Relaxed structures from a DFT study of CH2C(CH)OH adsorbed on Rh(111)

They can include metastable forms and reference structures, such as a clean host or a free molecule. Learned potentials proposed many of the starting structures, and made any amorphous part.

A slab (C3H4ORh64), relaxed in rev-vdW-DF2 with the first 32 atoms held:
72
Lattice="10.7803 0 0 -5.3901 9.336 0 0 0 22.5" pbc="T T F"
Rh 0 1.556 6
Rh 2.695 1.556 6
Rh 5.39 1.556 6
Rh 8.085 1.556 6
Rh -1.347 3.89 6
Rh 1.347 3.89 6
Rh 4.043 3.89 6
Rh 6.738 3.89 6
Rh -2.695 6.224 6
Rh 0 6.224 6
Rh 2.695 6.224 6
Rh 5.39 6.224 6
Rh -4.043 8.558 6
Rh -1.348 8.558 6
Rh 1.348 8.558 6
Rh 4.043 8.558 6
Rh 1.347 0.778 8.2
Rh 4.043 0.778 8.2
Rh 6.738 0.778 8.2
Rh 9.433 0.778 8.2
Rh 0 3.112 8.2
Rh 2.695 3.112 8.2
Rh 5.39 3.112 8.2
Rh 8.085 3.112 8.2
Rh -1.347 5.446 8.2
Rh 1.347 5.446 8.2
Rh 4.043 5.446 8.2
Rh 6.738 5.446 8.2
Rh -2.695 7.78 8.2
Rh 0 7.78 8.2
Rh 2.695 7.78 8.2
Rh 5.39 7.78 8.2
Rh 8.079 0.002 10.36
Rh 10.775 -0.001 10.364
Rh 1.344 2.326 10.365
Rh 4.034 2.329 10.365
Rh 6.731 2.337 10.363
Rh 9.425 2.338 10.37
Rh -2.696 4.687 10.38
Rh -0.009 4.673 10.365
Rh 2.689 4.666 10.362
Rh 5.389 4.679 10.374
Rh -4.042 7.017 10.354
Rh -1.357 7.009 10.38
Rh 1.339 7.004 10.364
Rh 4.048 6.999 10.37
Rh -2.697 9.325 10.387
Rh -0.014 9.332 10.373
Rh -0.009 1.556 12.536
Rh 2.682 1.569 12.533
Rh 5.381 1.558 12.525
Rh 8.075 1.559 12.53
Rh -1.355 3.89 12.536
Rh 1.34 3.887 12.527
Rh 4.031 3.885 12.529
Rh 6.729 3.866 12.529
Rh 0.021 6.206 12.527
Rh 2.691 6.219 12.524
Rh 1.348 8.56 12.524
Rh 4.011 8.572 12.521
Rh -2.699 6.217 12.638
Rh 5.361 6.21 12.557
Rh -4.083 8.587 12.621
Rh -1.322 8.553 12.62
C -3.878 7.229 14.095
H 6.042 6.795 14.659
C -2.588 7.105 14.723
C -1.595 8.184 14.672
H -1.991 9.15 15.021
H -0.658 7.916 15.175
H -2.958 5.398 15.533
O -2.342 6.147 15.665

A slab (C3H4ORh64), relaxed in rev-vdW-DF2 with the first 32 atoms held:
72
Lattice="10.7803 0 0 -5.3901 9.336 0 0 0 22.5" pbc="T T F"
Rh 0 1.556 6
Rh 2.695 1.556 6
Rh 5.39 1.556 6
Rh 8.085 1.556 6
Rh -1.347 3.89 6
Rh 1.347 3.89 6
Rh 4.043 3.89 6
Rh 6.738 3.89 6
Rh -2.695 6.224 6
Rh 0 6.224 6
Rh 2.695 6.224 6
Rh 5.39 6.224 6
Rh -4.043 8.558 6
Rh -1.348 8.558 6
Rh 1.348 8.558 6
Rh 4.043 8.558 6
Rh 1.347 0.778 8.2
Rh 4.043 0.778 8.2
Rh 6.738 0.778 8.2
Rh 9.433 0.778 8.2
Rh 0 3.112 8.2
Rh 2.695 3.112 8.2
Rh 5.39 3.112 8.2
Rh 8.085 3.112 8.2
Rh -1.347 5.446 8.2
Rh 1.347 5.446 8.2
Rh 4.043 5.446 8.2
Rh 6.738 5.446 8.2
Rh -2.695 7.78 8.2
Rh 0 7.78 8.2
Rh 2.695 7.78 8.2
Rh 5.39 7.78 8.2
Rh 5.38 0.006 10.371
Rh 8.077 0.014 10.363
Rh 10.772 0.008 10.368
Rh 1.34 2.338 10.359
Rh 4.041 2.338 10.363
Rh 6.74 2.342 10.37
Rh -1.356 2.359 10.389
Rh -0.016 4.668 10.372
Rh 2.686 4.671 10.369
Rh 5.396 4.67 10.367
Rh 8.08 4.672 10.379
Rh -1.355 6.995 10.371
Rh 1.33 7.003 10.366
Rh 4.042 7.004 10.36
Rh 6.739 6.995 10.368
Rh -2.701 9.334 10.365
Rh 0.005 1.542 12.527
Rh 8.078 1.546 12.525
Rh 2.696 1.553 12.527
Rh 5.385 1.571 12.535
Rh 1.367 3.887 12.525
Rh 4.024 3.893 12.53
Rh 0.008 6.24 12.519
Rh 2.681 6.238 12.528
Rh 5.337 6.256 12.516
Rh -4.053 8.568 12.533
Rh -1.369 8.551 12.533
Rh 1.336 8.567 12.531
Rh 4.024 8.568 12.527
Rh 6.7 3.92 12.605
Rh -2.729 6.226 12.642
Rh -1.3 3.867 12.691
C 7.482 5.018 14.178
C -2.274 4.125 14.723
C -0.88 4.399 14.746
H -0.568 5.447 14.817
H 6.728 5.388 14.895
H 7.189 2.796 15.134
H -0.244 3.687 15.278
O 8.104 3.018 15.418

A slab (C3H4ORh64), relaxed in rev-vdW-DF2 with the first 32 atoms held:
72
Lattice="10.7803 0 0 -5.3901 9.336 0 0 0 22.5" pbc="T T F"
Rh 0 1.556 6
Rh 2.695 1.556 6
Rh 5.39 1.556 6
Rh 8.085 1.556 6
Rh -1.347 3.89 6
Rh 1.347 3.89 6
Rh 4.043 3.89 6
Rh 6.738 3.89 6
Rh -2.695 6.224 6
Rh 0 6.224 6
Rh 2.695 6.224 6
Rh 5.39 6.224 6
Rh -4.043 8.558 6
Rh -1.348 8.558 6
Rh 1.348 8.558 6
Rh 4.043 8.558 6
Rh 1.347 0.778 8.2
Rh 4.043 0.778 8.2
Rh 6.738 0.778 8.2
Rh 9.433 0.778 8.2
Rh 0 3.112 8.2
Rh 2.695 3.112 8.2
Rh 5.39 3.112 8.2
Rh 8.085 3.112 8.2
Rh -1.347 5.446 8.2
Rh 1.347 5.446 8.2
Rh 4.043 5.446 8.2
Rh 6.738 5.446 8.2
Rh -2.695 7.78 8.2
Rh 0 7.78 8.2
Rh 2.695 7.78 8.2
Rh 5.39 7.78 8.2
Rh 2.685 0.005 10.369
Rh 8.077 0.002 10.366
Rh 10.772 0.007 10.364
Rh -1.351 2.349 10.384
Rh 1.336 2.35 10.376
Rh 4.03 2.337 10.363
Rh 6.733 2.338 10.365
Rh -2.696 4.669 10.365
Rh -0.004 4.674 10.373
Rh 2.671 4.665 10.378
Rh 5.377 4.667 10.367
Rh -4.036 6.99 10.382
Rh -1.346 6.997 10.368
Rh 1.345 7 10.361
Rh 4.03 6.997 10.366
Rh -0.009 9.335 10.364
Rh -0.014 1.527 12.522
Rh 2.685 1.552 12.532
Rh 5.382 1.556 12.527
Rh 8.069 1.555 12.53
Rh 4.034 3.891 12.53
Rh 6.702 3.879 12.527
Rh 2.671 6.23 12.524
Rh 5.362 6.223 12.533
Rh -4.061 8.555 12.53
Rh -1.367 8.597 12.53
Rh 1.33 8.553 12.53
Rh 4.026 8.552 12.532
Rh -1.353 3.873 12.625
Rh 1.354 3.864 12.643
Rh -2.751 6.243 12.568
Rh -0.023 6.265 12.604
C -1.129 5.448 14.073
H -1.935 5.982 14.637
C 0.812 3.918 14.672
C -0.619 4.254 14.701
H 1.455 4.731 15.043
H 1.021 2.966 15.178
H 8.482 3.736 15.493
O -1.344 3.577 15.643
